Relaxed surfaces of ScSbO4 (P21/c)

Miller indices refer to the conventional cell with roughly a = 5.7 Å, b = 4.7 Å, c = 5.6 Å, beta = 111.5°. A slab's termination, or an adsorbate's site, needn't be the most stable one. Unless it was free, the lattice is the bulk crystal's, which may come from another functional.

A (11-1) slab (32 O, 8 Sb and 8 Sc atoms), relaxed in r2SCAN+rVV10:
48
Lattice="6.3758 0 0 -3.1423 6.6487 0 0 0 27.5323" pbc="T T F"
O 1.704 3.119 7.396
O 4.684 3.46 7.47
Sc 0.036 3.345 8.437
O -0.148 1.216 8.613
Sb 3.168 3.338 8.604
O 3.114 5.392 8.643
O 0.14 5.489 8.569
O 3.291 1.298 8.812
Sc 1.563 0.047 8.933
Sb 4.771 0.002 8.954
O 1.714 3.348 9.968
O 4.697 3.447 10.034
O 1.449 0.081 10.899
O 1.662 6.566 10.875
O -0.11 2.015 11.998
Sc 1.564 3.371 11.957
Sb 4.76 3.366 11.983
O -0.128 4.627 12.046
O 3.262 2.117 12.135
Sb 6.338 0.039 12.205
O 3.256 4.703 12.199
Sc 3.145 0.046 12.293
O 4.845 0.019 13.428
O 1.45 0.138 13.509
O -1.541 3.29 14.023
O 1.44 3.408 14.104
Sc 3.139 3.382 15.239
Sb -0.053 3.389 15.328
O -0.113 5.373 15.333
O 3.023 1.31 15.398
Sb 1.524 0.062 15.549
O 0.019 1.412 15.534
O 3.271 5.449 15.487
Sc 4.721 0.057 15.575
O -1.54 3.346 16.633
O 1.481 3.51 16.658
O -1.555 6.629 17.498
O 4.571 0.08 17.565
Sb 1.513 3.426 18.579
Sc 4.722 3.38 18.599
O 2.994 2.129 18.72
Sb 3.117 0.089 18.928
O 0.057 2.212 18.919
O 0.028 4.684 18.889
O 3.002 4.587 18.963
Sc 6.249 0.082 19.095
O 4.58 0.308 20.137
O -1.541 6.616 20.062

A (10-1) slab (24 O, 6 Sb and 6 Sc atoms), relaxed in r2SCAN+rVV10:
36
Lattice="4.7158 0 0 0 6.3758 0 0 0 28.43" pbc="T T F"
O 2.96 3.292 7.329
O 3.224 6.255 7.439
Sc 2.534 1.561 8.283
Sb 2.447 4.784 8.388
O 1.339 6.233 9.123
O 1.308 3.264 9.2
O 3.861 1.7 9.785
O 3.683 4.694 9.901
Sc 0.045 0.001 10.702
Sb 0.041 3.189 10.701
O 1.034 1.678 11.573
O 0.894 4.694 11.604
O 3.234 0.126 12.131
O 3.404 3.115 12.171
Sb 2.392 1.616 13.045
Sc 2.399 4.805 13.037
O 1.389 0.111 13.921
O 1.537 3.112 13.945
O 3.747 1.551 14.509
O 3.895 4.926 14.485
Sb 0.034 0.046 15.385
Sc 0.041 3.233 15.393
O 0.876 1.537 16.299
O 1.046 4.923 16.259
O 3.252 3.344 16.826
O 3.392 6.36 16.857
Sc 2.403 1.661 17.728
Sb 2.399 4.849 17.729
O 1.325 3.344 18.529
O 1.503 6.338 18.645
O 3.666 4.774 19.23
O 3.697 1.805 19.307
Sb 0.089 3.255 20.042
Sc 0.176 0.101 20.147
O 0.866 1.783 20.991
O 0.602 4.746 21.101

A (010) slab (24 O, 6 Sb and 6 Sc atoms), relaxed in r2SCAN+rVV10:
36
Lattice="5.6427 0 0 -2.092 5.2957 0 0 0 28.6916" pbc="T T F"
O 0.29 1.819 7.426
O 2.061 4.242 7.468
Sc 5.531 0.118 8.394
Sb 1.668 2.665 8.449
O 1.822 0.864 9.217
O 3.409 3.341 9.352
O 0.541 3.42 9.856
O 4.557 0.873 9.99
Sc 2.786 0.026 10.827
Sb 4.562 2.666 10.793
O -1.005 4.419 11.646
O 2.987 1.914 11.788
O 0.163 1.916 12.174
O 1.823 4.418 12.332
Sc 5.615 0.019 13.163
Sb 1.744 2.667 13.167
O 1.679 0.913 14.003
O 3.327 3.418 14.153
O 0.506 3.418 14.538
O 4.5 0.913 14.689
Sc 2.794 0.019 15.528
Sb 4.565 2.667 15.525
O -0.999 4.418 16.36
O 2.984 1.916 16.517
O 0.165 1.914 16.903
O 1.817 4.419 17.046
Sc 5.607 0.026 17.864
Sb 1.741 2.666 17.898
O 1.736 0.873 18.701
O 3.362 3.42 18.836
O 0.588 3.341 19.34
O 4.644 0.864 19.475
Sb 4.489 2.665 20.242
Sc 2.709 0.118 20.298
O -0.76 4.242 21.223
O 3.111 1.819 21.266

A (11-1) slab (48 O, 12 Sb and 12 Sc atoms), relaxed in r2SCAN+rVV10 with the first 24 atoms held:
72
Lattice="6.3758 0 0 -3.1423 6.6487 0 0 0 34.1808" pbc="T T F"
O -1.552 3.296 14.099
O 1.45 3.421 14.185
O -0.111 5.38 15.347
Sb 1.526 0.062 15.428
Sc 4.714 0.062 15.428
O 3.021 1.305 15.385
Sb -0.046 3.386 15.428
Sc 3.142 3.386 15.428
O 0.02 1.392 15.51
O 3.264 5.467 15.471
O -1.541 3.351 16.671
O 1.461 3.476 16.758
O -1.552 6.641 17.423
O 4.592 0.118 17.509
O 3.032 2.076 18.671
O 3.021 4.65 18.71
Sb 3.097 0.082 18.753
Sc 6.285 0.082 18.753
O 0.03 2.164 18.795
Sb 1.526 3.407 18.753
Sc 4.714 3.407 18.753
O 0.02 4.737 18.834
O 1.602 0.047 19.996
O 4.603 0.172 20.082
O 1.701 3.066 7.472
O 4.674 3.451 7.529
Sc 0.027 3.347 8.498
O 0.133 5.495 8.508
O -0.163 1.212 8.574
O 3.112 5.389 8.626
Sb 3.166 3.336 8.677
Sc 1.556 0.07 8.866
O 3.29 1.294 8.857
Sb 1.624 6.643 8.913
O 1.705 3.382 10.032
O 4.699 3.44 10.097
O 1.442 0.08 10.84
O 1.667 6.56 10.833
O -0.105 2.012 12.022
Sc 1.567 3.381 12.048
Sb 6.338 0.037 12.145
Sb 4.76 3.365 12.062
O -0.129 4.631 12.083
Sc 3.143 0.052 12.195
O 3.259 2.116 12.154
O 3.258 4.714 12.21
O 4.836 0.016 13.367
O 1.461 0.14 13.438
O 1.59 3.329 20.743
O 4.591 3.453 20.814
O -0.207 1.353 22.027
Sc -0.091 3.417 21.986
Sb 3.089 3.431 22.036
O 3.027 5.403 21.971
Sc 1.484 0.088 22.133
Sb 4.667 0.103 22.118
O 0.038 5.487 22.097
O 3.156 1.456 22.158
O 1.609 3.389 23.341
O 4.618 3.557 23.347
O 4.728 0.028 24.084
O 1.346 0.087 24.149
O -0.239 2.174 25.324
Sc 1.495 3.398 25.315
Sb 4.661 3.474 25.267
Sb 6.262 0.132 25.504
O 3.214 2.256 25.607
O 3.173 4.728 25.555
Sc 3.025 0.122 25.683
O -0.224 4.622 25.673
O 4.753 0.017 26.651
O 1.35 0.403 26.709
